Relaxed structures from a DFT study of Cl on O's site in amorphous In-Ga oxide (In:Ga = 1:2)

They can include metastable forms and reference structures, such as a clean host or a free molecule. Learned potentials proposed many of the starting structures, and made any amorphous part.

A periodic cell (ClGa48In24O107, charge +1), relaxed in r2SCAN:
180
Lattice="13.1035 0 0 0 13.1035 0 0 0 13.1035" pbc="T T T"
O 5.47 1.229 0.12
Ga 4.646 5.966 0.327
In 9.612 9.896 0.265
O 0.38 8.151 0.4
O 1.171 11.017 0.752
O 6.428 6.485 0.863
O 8.655 8.085 1.022
O 6.073 9.51 1.038
O 10.649 0.692 1.111
Ga 3.341 1.517 1.061
Cl 3.262 8.371 1.111
O 8.527 2.744 1.209
O 5.926 3.553 1.17
In 7.739 4.744 1.238
O 11.44 10.164 1.403
Ga 4.466 10.343 1.369
Ga 0.456 3.081 1.524
Ga 11.665 5.193 1.52
In 6.856 1.583 1.628
O 11.649 3.27 1.672
O 9.694 5.461 1.718
O 9.086 11.315 1.721
Ga 6.913 8.043 1.763
Ga 10.139 2.31 1.969
O 1.754 1.94 2.066
O 4.208 5.502 2.098
O 0.436 4.81 2.185
Ga 0.295 7.863 2.254
In 10.989 11.989 2.299
O 11.863 6.823 2.542
O 6.817 12.828 2.543
O 4.171 0.944 2.562
In 1.394 11.076 2.829
Ga 5.187 3.95 2.873
O 3.544 10.496 2.918
In 9.731 7.044 3.019
Ga 8.11 11.727 3.167
O 12.744 12.371 3.246
Ga 3.457 6.739 3.269
O 1.607 6.905 3.304
O 7.624 7.692 3.433
O 0.269 9.334 3.368
O 6.787 4.917 3.47
O 4.785 8.072 3.592
Ga 2.789 1.545 3.729
O 6.421 2.331 3.663
O 9.589 2.358 3.743
O 3.702 3.308 3.786
O 2.149 12.69 3.907
Ga 0.542 5.443 3.977
In 5.589 0.36 4.13
O 7.411 10.409 4.229
O 9.69 12.33 4.156
O 10.026 8.594 4.361
Ga 4.362 9.675 4.515
O 12.348 4.006 4.645
In 6.127 6.642 4.637
Ga 0.374 0.067 4.744
In 7.913 3.456 4.681
O 1.278 1.754 4.799
O 9.655 5.521 4.842
O 4.161 5.927 4.829
In 11.998 9.004 4.921
O 4.947 11.5 4.906
Ga 8.254 8.909 4.958
In 10.128 1.087 5.271
O 1.696 4.631 5.297
O 3.969 0.952 5.367
Ga 3.527 4.293 5.354
O 12.543 6.508 5.352
O 7.149 12.908 5.516
Ga 0.568 3.174 5.623
Ga 11.26 5.051 5.69
O 2.872 9.851 5.668
O 12.11 0.931 5.817
O 11.536 10.872 5.773
Ga 9.832 11.4 5.849
In 3.025 12.057 5.771
O 5.697 9.273 5.946
Ga 6.52 11.096 5.888
O 7.562 7.475 5.995
O 0.94 12.065 6.125
O 7.367 4.803 6.343
O 8.698 2.271 6.356
Ga 8.72 6.081 6.379
O 8.68 10.106 6.453
O 4.712 3.605 6.552
O 12.878 8.844 6.784
Ga 4.571 1.791 6.881
O 9.516 12.845 6.929
Ga 0.24 7.101 6.993
Ga 7.739 0.616 7.106
O 10.819 4.081 7.224
O 2.091 7.396 7.211
Ga 2.632 9.195 7.343
O 0.48 2.79 7.406
O 5.156 6.51 7.381
In 12.894 10.947 7.426
Ga 5.832 8.31 7.512
Ga 12.683 1.207 7.591
O 9.866 6.491 7.682
O 6.047 1.158 7.767
Ga 6.274 5.005 7.831
O 6.691 11.321 7.753
O 3.552 12.127 7.765
Ga 9.668 2.736 8.048
Ga 3.392 6.368 8.011
O 3.208 1.721 8.148
O 2.669 4.694 8.082
O 12.719 5.894 8.187
Ga 8.27 10.235 8.331
O 11.111 1.551 8.433
O 4.169 8.876 8.394
O 1.49 10.1 8.5
O 7.216 8.723 8.623
O 0.614 13.05 8.553
O 8.469 1.348 8.782
In 0.751 4.255 8.857
Ga 10.908 5.201 8.86
Ga 2.572 0.184 8.955
O 5.78 3.801 9.085
O 7.277 5.981 9.12
O 9.832 9.238 9.081
In 5.066 11.45 9.075
O 11.706 11.463 9.101
In 3.804 3.324 9.289
In 8.855 7.42 9.323
In 10.175 13.094 9.423
O 9.44 3.923 9.483
O 8.779 11.554 9.538
In 6.634 1.837 9.754
O 3.566 6.628 9.844
O 12.223 4.137 10.092
Ga 10.994 10.105 10.168
O 10.5 6.387 10.254
Ga 1.177 9.84 10.25
O 3.457 12.303 10.305
O 1.52 1.264 10.432
Ga 4.134 8.44 10.359
Ga 0.185 13.056 10.42
O 5.225 9.968 10.544
O 6.337 12.765 10.507
O 2.185 3.88 10.59
O 12.635 9.117 10.748
O 4.694 2.028 10.781
Ga 2.559 5.613 11.04
In 6.568 5.967 11.037
O 11.703 0.457 11.067
O 0.989 6.647 11.098
Ga 7.953 12.053 11.118
O 2.495 8.99 11.232
O 0.927 11.473 11.24
Ga 8.922 3.637 11.265
O 7.943 7.68 11.334
O 9.063 0.359 11.425
In 12.083 6.98 11.429
O 7.243 2.906 11.462
O 5.198 7.557 11.701
In 4.672 0.009 11.774
Ga 1.996 2.33 11.858
Ga 12.055 3.713 11.865
O 10.848 10.814 11.859
O 5.134 4.83 11.987
In 6.508 9.187 11.971
O 10.419 2.817 12.068
O 7.928 10.624 12.223
O 8.434 5.234 12.274
Ga 10.493 0.938 12.381
Ga 5.298 2.994 12.384
Ga 1.843 7.683 12.476
O 10.641 8.026 12.508
Ga 9.161 6.978 12.591
Ga 2.252 11.791 12.604
O 0.403 2.867 12.726
O 2.9 6.146 12.741
O 2.599 0.5 12.77
O 11.881 5.316 12.784
In 12.624 10.104 12.844
O 3.372 2.96 12.993
O 4.034 11.361 13.023

A periodic cell (ClGa48In24O107, charge +1), relaxed in HSE06:
180
Lattice="13.1035 0 0 0 13.1035 0 0 0 13.1035" pbc="T T T"
O 5.506 1.239 0.109
In 9.598 9.924 0.263
Ga 4.64 5.911 0.362
O 0.406 8.162 0.428
O 1.141 11.026 0.752
O 6.42 6.475 0.863
O 8.651 8.113 0.974
O 6.061 9.504 1.007
O 10.649 0.707 1.103
Ga 3.308 1.53 1.078
Cl 3.28 8.348 1.115
O 8.522 2.747 1.22
O 5.941 3.563 1.183
In 7.748 4.746 1.223
O 11.417 10.191 1.398
Ga 4.454 10.329 1.351
Ga 0.44 3.09 1.529
Ga 11.652 5.2 1.519
In 6.858 1.59 1.632
O 11.638 3.278 1.674
O 9.679 5.468 1.741
Ga 6.93 8.048 1.717
O 9.084 11.338 1.723
Ga 10.132 2.316 1.976
O 1.735 1.952 2.081
O 4.209 5.484 2.123
O 0.417 4.81 2.199
Ga 0.297 7.841 2.271
In 10.985 12.011 2.287
O 11.85 6.824 2.537
O 4.15 0.927 2.559
O 6.828 12.851 2.559
In 1.384 11.068 2.821
Ga 5.207 3.934 2.89
O 3.532 10.482 2.9
In 9.734 7.013 3.066
Ga 8.114 11.741 3.173
Ga 3.453 6.724 3.286
O 1.607 6.885 3.311
O 12.73 12.352 3.259
O 7.629 7.707 3.393
O 0.265 9.327 3.365
O 6.791 4.909 3.499
O 4.759 8.066 3.602
Ga 2.787 1.526 3.741
O 6.416 2.328 3.664
O 9.58 2.356 3.749
O 3.713 3.286 3.779
O 2.132 12.656 3.921
Ga 0.548 5.417 3.991
In 5.579 0.351 4.126
O 7.431 10.424 4.244
O 9.691 12.341 4.156
O 10.029 8.587 4.362
Ga 4.345 9.672 4.51
In 6.13 6.663 4.594
In 7.893 3.441 4.699
O 12.359 3.963 4.653
Ga 0.365 0.041 4.757
O 1.284 1.719 4.814
O 4.181 5.913 4.83
O 9.681 5.524 4.851
In 11.985 9.052 4.9
O 4.934 11.489 4.896
Ga 8.26 8.913 4.958
In 10.135 1.093 5.269
Ga 3.541 4.277 5.338
O 1.71 4.593 5.282
O 3.97 0.928 5.367
O 12.562 6.451 5.351
O 7.119 12.908 5.527
Ga 0.582 3.145 5.626
Ga 11.276 5.018 5.686
O 2.871 9.851 5.678
O 12.107 0.926 5.824
O 11.522 10.882 5.782
Ga 9.817 11.411 5.849
In 3.014 12.044 5.779
O 7.572 7.451 5.942
O 5.698 9.256 5.927
Ga 6.5 11.093 5.882
O 0.93 12.061 6.153
O 8.704 2.269 6.347
O 7.398 4.78 6.382
Ga 8.728 6.073 6.372
O 4.696 3.574 6.536
O 8.698 10.098 6.458
O 12.864 8.83 6.742
Ga 4.569 1.775 6.882
O 9.5 12.862 6.907
Ga 0.234 7.092 6.971
Ga 7.74 0.638 7.095
O 10.816 4.082 7.227
O 2.083 7.384 7.2
Ga 2.615 9.18 7.342
O 0.471 2.786 7.411
O 5.165 6.504 7.406
In 12.882 10.922 7.424
Ga 5.81 8.318 7.506
Ga 12.681 1.2 7.599
O 9.849 6.487 7.691
O 6.662 11.27 7.744
O 6.044 1.138 7.772
O 3.542 12.126 7.765
Ga 6.303 5.024 7.86
Ga 3.394 6.374 8.016
Ga 9.675 2.735 8.056
O 2.666 4.702 8.103
O 3.215 1.723 8.154
O 12.721 5.894 8.18
Ga 8.261 10.22 8.327
O 11.104 1.532 8.432
O 4.148 8.841 8.38
O 1.462 10.067 8.499
O 7.223 8.693 8.587
O 0.616 13.069 8.582
O 8.464 1.366 8.773
In 0.75 4.26 8.844
Ga 10.912 5.211 8.853
Ga 2.571 0.192 8.95
O 5.77 3.78 9.049
O 9.805 9.24 9.122
O 11.68 11.44 9.071
In 5.077 11.504 9.076
O 7.286 5.961 9.172
In 3.803 3.326 9.283
In 8.853 7.412 9.323
In 10.177 13.082 9.42
O 9.466 3.927 9.484
O 8.749 11.576 9.504
In 6.633 1.852 9.744
O 3.543 6.642 9.845
O 12.247 4.152 10.096
O 10.515 6.399 10.244
Ga 11.004 10.096 10.172
Ga 4.132 8.454 10.343
Ga 1.183 9.857 10.262
O 3.485 12.348 10.293
Ga 0.213 13.089 10.448
O 1.538 1.287 10.455
O 5.226 9.987 10.502
O 6.331 12.789 10.519
O 2.2 3.896 10.592
O 4.703 2.049 10.784
O 12.648 9.131 10.765
Ga 2.55 5.63 11.037
O 11.713 0.443 11.071
In 6.57 6.007 11.074
O 0.983 6.654 11.135
Ga 7.95 12.069 11.098
O 2.496 8.989 11.229
O 0.957 11.495 11.233
Ga 8.929 3.657 11.255
O 7.95 7.7 11.327
O 9.09 0.347 11.404
O 7.259 2.916 11.443
In 12.083 6.973 11.428
O 5.22 7.593 11.651
In 4.663 0.036 11.784
Ga 2.005 2.368 11.863
Ga 12.06 3.725 11.863
In 6.507 9.217 11.933
O 10.853 10.796 11.861
O 5.166 4.832 12.007
O 10.426 2.824 12.055
O 7.923 10.644 12.206
O 8.452 5.253 12.277
Ga 10.501 0.951 12.37
Ga 5.32 2.992 12.38
Ga 1.855 7.693 12.487
O 10.665 8.027 12.508
Ga 9.17 7.007 12.574
Ga 2.24 11.803 12.627
O 0.409 2.888 12.733
O 2.926 6.157 12.731
O 2.603 0.505 12.786
O 11.874 5.318 12.788
In 12.606 10.072 12.862
O 3.385 2.956 13.003
O 4.017 11.367 13.022

A periodic cell (Ga48In24O108), relaxed in r2SCAN:
180
Lattice="13.1035 0 0 0 13.1035 0 0 0 13.1035" pbc="T T T"
O 3.138 10 0.029
O 3.048 12.874 0.049
O 5.428 1.172 0.082
In 9.318 10.313 0.168
Ga 4.539 6.136 0.286
O 0.723 8.264 0.467
O 6.461 6.541 0.845
O 8.601 8.434 0.812
O 0.565 11.183 0.846
O 5.975 9.499 1.014
Ga 3.313 1.299 1.067
O 6.018 3.505 1.138
O 10.807 0.734 1.151
O 8.594 2.837 1.244
O 3.667 7.766 1.22
In 7.778 4.873 1.308
O 9.726 5.954 1.31
In 6.905 1.599 1.542
Ga 11.694 5.332 1.472
Ga 4.207 9.54 1.514
O 11.043 9.928 1.539
Ga 0.408 3.107 1.621
O 11.582 3.424 1.713
Ga 6.947 8.1 1.718
O 9.074 11.693 1.673
Ga 10.175 2.308 2.009
O 4.267 5.35 1.985
O 1.688 1.875 2.054
In 10.132 7.941 2.229
O 0.429 4.824 2.292
O 12.002 6.984 2.317
Ga 0.548 7.859 2.292
In 11.031 11.971 2.351
O 4.15 0.967 2.623
O 6.841 12.915 2.553
Ga 5.258 3.903 2.825
In 1.295 11.123 2.829
O 3.265 10.191 2.92
Ga 3.621 6.778 2.989
O 1.797 6.894 3.248
Ga 8.129 11.85 3.232
O 7.758 7.755 3.313
O 0.251 9.372 3.307
O 6.928 4.913 3.397
O 12.697 12.42 3.377
O 4.928 8.159 3.474
Ga 2.77 1.612 3.736
O 6.468 2.392 3.667
O 9.637 2.254 3.776
O 3.737 3.317 3.765
O 2.098 12.712 3.911
Ga 0.616 5.511 4.036
In 5.601 0.443 4.11
O 10.138 8.689 4.185
O 7.528 10.413 4.211
O 9.748 12.293 4.185
In 6.281 6.666 4.481
Ga 4.306 9.623 4.498
O 4.324 5.976 4.634
In 8.038 3.46 4.732
O 4.94 11.452 4.736
Ga 8.392 8.845 4.838
Ga 0.379 0.13 4.857
O 1.291 1.829 4.855
O 12.452 4.117 4.908
In 12.08 8.942 4.906
O 12.814 6.857 5.027
Ga 3.632 4.403 5.246
O 9.741 5.148 5.173
O 1.813 4.722 5.327
O 3.973 0.962 5.364
In 10.143 1.026 5.357
O 7.145 12.865 5.434
O 2.843 9.849 5.67
O 11.65 10.877 5.711
In 3.062 12.044 5.663
Ga 0.725 3.268 5.788
Ga 6.503 11.057 5.759
Ga 9.916 11.306 5.835
O 7.665 7.439 5.912
O 5.694 9.275 5.908
O 12.122 0.938 5.958
Ga 11.327 4.876 6.134
O 1.017 12.214 6.294
O 8.668 2.146 6.407
O 7.284 4.773 6.366
Ga 8.703 5.98 6.43
O 8.834 9.959 6.431
O 4.638 3.676 6.573
Ga 0.348 7.128 6.769
Ga 4.546 1.854 6.86
O 12.818 8.83 6.873
O 9.505 12.717 6.934
Ga 7.677 0.398 7.141
O 2.134 7.451 7.202
O 5.121 6.522 7.296
Ga 5.827 8.285 7.446
Ga 2.668 9.255 7.373
In 12.918 10.915 7.404
O 12.552 5.691 7.454
O 0.483 2.851 7.558
O 10.693 3.859 7.556
O 6.793 11.399 7.639
O 3.661 12.009 7.621
O 6.025 1.179 7.696
Ga 12.696 1.259 7.733
Ga 6.183 5.002 7.828
Ga 3.377 6.327 7.948
O 9.706 6.296 7.895
O 3.197 1.668 8.144
O 2.536 4.724 8.1
Ga 9.546 2.498 8.152
Ga 8.329 10.213 8.257
O 4.236 8.967 8.359
O 1.514 10.155 8.512
O 11.078 1.414 8.553
O 7.187 8.763 8.566
Ga 2.618 0.012 8.729
O 0.691 0.081 8.777
O 8.381 1.136 8.834
In 0.545 4.542 8.878
In 5.136 11.383 9.018
O 5.65 3.794 9.063
Ga 10.462 4.95 9.131
O 9.816 9.159 9.102
O 11.698 11.345 9.067
O 7.116 6.013 9.17
In 3.633 3.345 9.296
In 8.717 7.423 9.377
In 10.261 12.925 9.525
O 9.136 3.686 9.633
O 8.745 11.481 9.564
In 6.539 1.899 9.675
O 3.685 6.604 9.748
O 12.005 4.127 10.094
O 0.719 6.335 10.149
O 3.48 12.249 10.125
Ga 11.028 9.996 10.153
Ga 4.164 8.419 10.274
Ga 1.158 9.787 10.25
O 6.214 12.853 10.407
O 10.299 6.303 10.478
O 2.115 4.033 10.638
O 5.218 9.961 10.558
Ga 0.403 0.003 10.668
O 12.617 9.029 10.732
O 4.61 2.136 10.77
Ga 2.361 5.916 10.87
O 1.756 1.174 10.973
O 2.415 8.674 10.983
Ga 7.818 12.194 11.004
In 6.53 5.933 11.133
O 11.809 0.363 11.155
O 1.003 11.38 11.248
In 12.171 6.893 11.269
O 7.97 7.668 11.409
O 9.156 0.259 11.471
O 7.121 2.731 11.538
Ga 8.779 3.472 11.461
In 4.434 0.198 11.593
O 5.148 7.562 11.724
Ga 1.913 2.695 11.926
Ga 11.971 3.723 11.898
O 10.813 10.703 11.863
In 6.479 9.167 12.008
O 10.393 2.763 12.125
O 5.061 4.843 12.067
O 8.339 5.147 12.25
O 7.646 10.841 12.193
Ga 10.588 0.89 12.425
Ga 5.278 3 12.442
Ga 9.342 6.862 12.519
O 2.723 6.337 12.57
O 10.892 7.916 12.613
O 12.042 5.348 12.744
O 0.306 2.933 12.815
Ga 2.01 11.431 12.838
Ga 2.453 8.186 12.872
In 12.342 9.701 12.998
O 3.332 2.788 13.075

A periodic cell (Ga48In24O108), relaxed in HSE06:
180
Lattice="13.1035 0 0 0 13.1035 0 0 0 13.1035" pbc="T T T"
O 3.153 9.996 0.03
O 3.064 12.876 0.049
O 5.504 1.182 0.057
In 9.32 10.325 0.165
Ga 4.534 6.129 0.292
O 0.734 8.277 0.48
O 6.478 6.535 0.834
O 8.631 8.438 0.812
O 0.591 11.17 0.842
O 5.977 9.488 0.991
O 10.778 0.73 1.146
Ga 3.249 1.293 1.09
O 6.029 3.511 1.148
O 3.673 7.761 1.214
O 8.589 2.842 1.263
In 7.785 4.87 1.315
O 9.719 5.969 1.336
Ga 11.685 5.337 1.464
Ga 4.213 9.529 1.518
O 11.046 9.941 1.536
In 6.907 1.61 1.556
Ga 0.395 3.118 1.613
O 11.576 3.424 1.708
Ga 6.962 8.101 1.684
O 9.068 11.665 1.691
Ga 10.173 2.31 2.013
O 4.28 5.358 1.991
O 1.663 1.881 2.066
In 10.147 7.954 2.237
O 0.408 4.826 2.292
O 12 6.991 2.3
Ga 0.548 7.857 2.297
In 11.017 11.976 2.355
O 4.129 0.952 2.622
O 6.852 12.937 2.575
Ga 5.268 3.91 2.827
In 1.29 11.112 2.828
O 3.266 10.195 2.912
Ga 3.619 6.778 2.991
O 1.797 6.882 3.235
Ga 8.123 11.853 3.243
O 7.732 7.792 3.297
O 0.252 9.367 3.316
O 6.936 4.919 3.403
O 12.686 12.406 3.373
O 4.899 8.165 3.473
O 6.467 2.396 3.676
O 3.745 3.31 3.749
Ga 2.775 1.607 3.754
O 9.639 2.259 3.78
O 2.081 12.687 3.927
Ga 0.615 5.504 4.033
In 5.589 0.442 4.111
O 10.134 8.68 4.184
O 7.534 10.432 4.244
O 9.742 12.302 4.185
In 6.277 6.691 4.449
Ga 4.29 9.628 4.501
O 4.342 5.968 4.624
In 8.035 3.466 4.735
Ga 8.388 8.851 4.84
O 4.921 11.449 4.754
Ga 0.372 0.113 4.857
O 1.291 1.812 4.86
O 12.461 4.115 4.909
In 12.071 8.945 4.901
O 12.819 6.858 5.01
Ga 3.636 4.399 5.228
O 9.741 5.127 5.176
In 10.154 1.033 5.347
O 1.817 4.705 5.305
O 3.969 0.951 5.365
O 7.108 12.869 5.457
O 2.84 9.853 5.683
O 11.624 10.86 5.722
In 3.045 12.039 5.683
Ga 0.729 3.259 5.78
Ga 6.479 11.056 5.776
Ga 9.896 11.314 5.839
O 7.673 7.419 5.867
O 5.685 9.252 5.893
O 12.122 0.942 5.952
Ga 11.327 4.86 6.128
O 0.992 12.199 6.299
O 8.68 2.155 6.397
O 7.299 4.758 6.399
Ga 8.702 5.976 6.415
O 8.84 9.954 6.442
O 4.606 3.656 6.554
Ga 0.345 7.121 6.748
O 12.819 8.822 6.848
Ga 4.54 1.851 6.862
O 9.488 12.744 6.905
Ga 7.692 0.481 7.105
O 2.127 7.434 7.19
O 5.13 6.515 7.328
O 12.552 5.689 7.441
Ga 5.802 8.296 7.449
Ga 2.647 9.237 7.373
In 12.903 10.893 7.397
O 0.478 2.854 7.549
O 10.707 3.85 7.552
O 6.741 11.316 7.649
O 3.632 12.019 7.641
O 6.022 1.175 7.695
Ga 12.698 1.26 7.73
Ga 6.218 5.026 7.866
O 9.693 6.291 7.882
Ga 3.378 6.329 7.956
O 2.531 4.731 8.12
O 3.205 1.676 8.158
Ga 9.563 2.501 8.163
Ga 8.304 10.19 8.26
O 4.208 8.936 8.352
O 11.077 1.391 8.546
O 7.196 8.711 8.546
O 1.486 10.125 8.51
Ga 2.615 0.035 8.753
O 0.694 0.101 8.788
O 8.374 1.166 8.821
In 0.546 4.548 8.867
O 5.641 3.773 9.024
In 5.127 11.421 9.026
Ga 10.481 4.957 9.111
O 9.788 9.159 9.143
O 11.69 11.327 9.059
O 7.134 5.984 9.233
In 3.639 3.353 9.293
In 8.726 7.403 9.386
O 8.731 11.5 9.527
In 10.268 12.911 9.523
O 9.169 3.696 9.629
In 6.538 1.909 9.67
O 3.665 6.61 9.754
O 12.024 4.116 10.084
O 3.504 12.294 10.142
O 0.709 6.318 10.169
Ga 11.031 9.983 10.16
Ga 4.156 8.417 10.269
Ga 1.153 9.787 10.257
O 10.33 6.306 10.432
O 6.219 12.865 10.412
O 5.22 9.958 10.52
O 2.139 4.032 10.645
Ga 0.404 0.004 10.675
O 12.62 9.028 10.742
O 4.623 2.153 10.774
Ga 2.356 5.912 10.873
O 1.743 1.179 10.988
O 2.417 8.685 10.99
Ga 7.822 12.194 10.984
O 11.81 0.347 11.161
In 6.552 5.958 11.188
O 1.025 11.386 11.243
In 12.16 6.885 11.263
Ga 8.794 3.502 11.446
O 7.978 7.679 11.424
O 9.172 0.24 11.452
O 7.136 2.772 11.505
In 4.454 0.231 11.612
O 5.159 7.577 11.708
Ga 1.924 2.701 11.926
Ga 11.976 3.725 11.887
O 10.818 10.679 11.873
In 6.468 9.188 11.979
O 10.397 2.764 12.115
O 5.082 4.849 12.086
O 7.664 10.831 12.167
O 8.369 5.165 12.266
Ga 10.584 0.896 12.415
Ga 5.305 3.001 12.445
O 2.732 6.345 12.565
Ga 9.328 6.898 12.57
O 10.903 7.903 12.608
O 12.024 5.344 12.738
O 0.317 2.956 12.811
Ga 2.032 11.427 12.834
Ga 2.457 8.19 12.873
In 12.344 9.692 13.011
O 3.343 2.751 13.076

A periodic cell (Ga48In24O108), relaxed in r2SCAN:
180
Lattice="13.1035 0 0 0 13.1035 0 0 0 13.1035" pbc="T T T"
O 5.419 1.188 0.145
Ga 4.636 6.183 0.13
In 9.626 9.894 0.25
O 0.52 8.198 0.372
O 8.616 8.109 0.785
O 1.119 10.987 0.789
O 6.457 6.455 0.877
O 6.068 9.44 1.035
Ga 3.348 1.454 1.064
O 5.928 3.528 1.145
O 3.514 8.193 1.111
O 10.644 0.676 1.152
O 8.522 2.743 1.199
In 7.75 4.767 1.277
Ga 4.29 9.905 1.32
O 11.448 10.163 1.373
Ga 11.684 5.198 1.5
In 6.831 1.587 1.64
Ga 0.446 3.071 1.551
O 11.643 3.262 1.66
Ga 7.004 8.014 1.717
O 9.107 11.278 1.741
O 9.727 5.413 1.82
O 4.145 5.577 1.85
Ga 10.126 2.315 1.99
O 1.744 1.92 2.065
O 0.41 4.788 2.248
Ga 0.294 7.932 2.234
In 11.002 11.965 2.331
O 11.873 6.88 2.4
O 6.832 12.811 2.521
O 4.153 0.928 2.59
Ga 5.077 4.147 2.695
Ga 3.521 6.987 2.891
O 3.398 10.34 2.866
In 1.375 11.129 2.854
O 1.681 6.975 3.105
In 9.887 6.898 3.232
Ga 8.105 11.712 3.162
O 0.253 9.406 3.337
O 12.735 12.442 3.282
O 6.765 4.884 3.416
O 7.762 7.65 3.372
O 4.898 8.181 3.472
Ga 2.79 1.592 3.733
O 6.452 2.23 3.68
O 3.732 3.357 3.695
O 9.591 2.363 3.772
O 2.136 12.745 3.93
Ga 0.609 5.564 3.969
In 5.581 0.331 4.106
O 7.422 10.37 4.218
O 9.689 12.32 4.161
O 10.087 8.629 4.359
O 4.216 5.996 4.522
In 6.159 6.692 4.515
Ga 4.311 9.689 4.46
In 7.825 3.345 4.707
Ga 0.372 0.148 4.785
O 1.285 1.854 4.825
O 4.917 11.487 4.839
O 12.415 4.202 4.86
Ga 8.318 8.894 4.923
In 12.068 9.026 4.932
O 9.9 5.64 5.043
O 12.776 6.866 5.067
Ga 3.607 4.423 5.206
In 10.119 1.075 5.303
O 1.79 4.745 5.282
O 3.978 1.007 5.362
O 7.128 12.842 5.497
Ga 0.671 3.299 5.713
O 2.855 9.891 5.665
O 11.587 10.909 5.758
Ga 6.494 11.054 5.842
Ga 9.865 11.376 5.839
In 3.036 12.102 5.763
O 12.105 0.971 5.876
O 7.57 7.456 5.943
O 5.657 9.272 5.921
Ga 11.406 5.109 6.097
O 0.963 12.151 6.169
O 7.367 4.76 6.296
O 8.628 2.172 6.38
Ga 8.7 6.044 6.399
O 8.721 10.071 6.439
O 4.722 3.72 6.491
Ga 0.37 7.189 6.788
Ga 4.562 1.889 6.859
O 12.875 8.901 6.864
O 9.506 12.795 6.935
Ga 7.683 0.481 7.128
O 2.16 7.466 7.192
O 5.106 6.511 7.281
O 10.638 3.966 7.394
Ga 2.69 9.27 7.362
In 12.93 10.987 7.437
O 0.463 2.886 7.49
O 12.605 5.745 7.512
Ga 5.822 8.286 7.462
O 6.022 1.2 7.724
Ga 12.681 1.291 7.653
Ga 6.161 4.937 7.72
O 6.713 11.358 7.72
O 3.587 12.121 7.744
O 9.786 6.371 7.782
Ga 3.382 6.359 7.992
O 3.211 1.748 8.133
Ga 9.551 2.58 8.099
O 2.598 4.732 8.134
Ga 8.286 10.234 8.296
O 4.229 8.969 8.399
O 11.073 1.489 8.49
O 1.547 10.143 8.537
O 7.208 8.734 8.554
O 0.626 13.102 8.611
O 8.394 1.209 8.816
Ga 2.616 0.183 8.935
In 0.608 4.514 8.887
Ga 10.559 4.985 9.046
O 7.175 5.97 9.013
O 5.688 3.789 9.055
O 9.83 9.196 9.062
In 5.077 11.375 9.071
O 11.705 11.412 9.091
In 8.78 7.422 9.29
In 3.696 3.334 9.361
O 8.769 11.512 9.544
In 10.214 13.006 9.472
O 9.208 3.747 9.594
In 6.554 1.824 9.737
O 3.599 6.686 9.808
O 12.045 4.075 10.041
Ga 11.016 10.035 10.142
O 0.727 6.312 10.271
O 10.384 6.323 10.337
Ga 1.21 9.82 10.271
O 3.489 12.266 10.266
Ga 4.168 8.429 10.373
O 1.607 1.274 10.504
O 6.314 12.739 10.522
Ga 0.274 13.088 10.494
O 5.294 9.901 10.57
O 2.15 3.959 10.651
O 12.671 9.071 10.719
O 4.642 2.009 10.798
Ga 2.364 5.801 10.922
In 6.566 5.84 10.957
O 11.763 0.418 11.127
Ga 7.938 12.042 11.112
O 7.883 7.599 11.248
In 12.148 6.944 11.336
O 2.502 8.913 11.261
O 0.956 11.441 11.269
O 9.108 0.31 11.439
Ga 8.844 3.508 11.421
O 7.145 2.839 11.506
O 5.171 7.507 11.781
O 10.861 10.775 11.818
In 4.639 13.046 11.804
Ga 1.993 2.45 11.864
Ga 12.025 3.696 11.855
O 5.101 4.83 11.959
In 6.549 9.134 12.04
O 10.417 2.765 12.114
O 7.943 10.612 12.209
O 8.438 5.187 12.288
Ga 10.529 0.883 12.421
Ga 5.258 2.987 12.406
Ga 9.208 6.958 12.439
O 10.713 7.996 12.425
O 2.75 6.266 12.612
O 0.377 2.868 12.733
Ga 2.26 11.707 12.681
O 2.658 0.387 12.814
O 11.948 5.316 12.753
In 12.622 10.07 12.814
Ga 2.254 8.004 12.917
O 3.353 2.933 13.039
O 3.972 11.101 13.018
